Relaxed crystal structures

TaMn (Pm-3m), relaxed in PBEsol:
{"group": "Pm-3m", "cell": {"a": 3.026}, "sites": [["Mn", "1a", 0, 0, 0], ["Ta", "1b", 0.5, 0.5, 0.5]]}

ReMn (Pmc21), relaxed in r2SCAN:
{"group": "Pmc2_1", "cell": {"a": 4.349, "b": 3.042, "c": 4.287}, "sites": [["Re", "2a", 0, 0.2453, 0], ["Mn", "2b", 0.5, 0.2625, 0.452]]}

ReMn (P-6m2), no spin, relaxed in r2SCAN:
{"group": "P-6m2", "cell": {"a": 2.661, "c": 4.182}, "sites": [["Re", "1a", 0, 0, 0], ["Mn", "1d", "1/3", "2/3", 0.5]]}

TaMn (I41/amd), relaxed in r2SCAN:
{"group": "I4_1/amd", "origin": 2, "cell": {"a": 7.876, "c": 11.858}, "sites": [["Ta", "8e", 0, 0.25, 0.1687], ["Ta", "16g", 0.3137, 0.5637, 0.875], ["Mn", "8c", 0, 0, 0], ["Mn", "16h", 0, 0.0819, 0.7954]]}
